Relaxed point defects in RuO3 (P6322)

Each is one defect in a periodic cell, named by the atoms that it adds and removes. Nearby atoms may have rearranged, and its site needn't be the most stable one. Unless it was free, the lattice is the bulk crystal's, which may come from another functional.

One interstitial Ga atom (GaO48Ru16, net moment 0.2 μB), relaxed in r2SCAN with the lattice free:
65
Lattice="0 0 -8.6771 -4.7525 -8.2315 0 -4.7525 8.2315 0" pbc="T T T"
O -3.219 -2.647 -8.648
O -7.822 -0.002 -8.648
O -3.23 2.662 -8.648
Ru -4.757 -5.483 -7.699
Ru -7.147 -1.392 -7.601
Ru -2.352 -1.367 -7.601
Ru -4.772 2.773 -7.601
O -3.959 -6.789 -6.547
O -6.287 -5.522 -6.547
O -4.026 -4.139 -6.547
O -6.28 -2.699 -6.499
O -1.547 -2.647 -6.51
O -8.658 -1.45 -6.51
O -3.968 -1.41 -6.481
O -6.376 0.028 -6.481
O -1.654 0.037 -6.499
O -3.927 1.395 -6.481
O -6.337 2.675 -6.499
O -4.066 4.11 -6.51
Ru -4.757 -2.895 -5.424
Ga -4.757 0.004 -5.424
Ru -7.268 1.454 -5.424
Ru -2.247 1.454 -5.424
Ru -4.757 5.492 -5.424
O -5.547 -1.41 -4.367
O -3.138 0.028 -4.367
O -5.587 1.395 -4.367
O -5.556 -6.789 -4.301
O -3.227 -5.522 -4.301
O -5.488 -4.139 -4.301
O -3.234 -2.699 -4.349
O -7.967 -2.647 -4.338
O -0.856 -1.45 -4.338
O -7.86 0.037 -4.349
O -3.177 2.675 -4.349
O -5.448 4.11 -4.338
Ru -7.162 -1.367 -3.247
Ru -2.367 -1.392 -3.247
Ru -4.743 2.773 -3.247
Ru -4.757 -5.483 -3.149
O -1.551 -2.679 -2.164
O -6.295 -2.647 -2.2
O -3.905 -1.438 -2.17
O -6.432 -0.013 -2.17
O -1.692 -0.002 -2.2
O -3.934 1.463 -2.17
O -6.285 2.662 -2.2
O -4.036 4.122 -2.164
O -3.931 6.801 -2.164
O -4.041 -4.099 -2.14
O -8.668 1.436 -2.14
O -1.562 2.676 -2.14
Ru -4.757 -2.699 -1.085
Ru -7.098 1.356 -1.085
Ru -2.416 1.356 -1.085
Ru -4.757 5.492 -1.085
O -5.473 -4.099 -0.03
O -5.609 -1.438 -0.001
O -0.831 -1.431 -0.006
O -3.082 -0.013 -0.001
O -0.846 1.436 -0.03
O -5.58 1.463 -0.001
O -7.953 2.676 -0.03
O -5.478 4.122 -0.006
O -3.211 5.553 -0.006
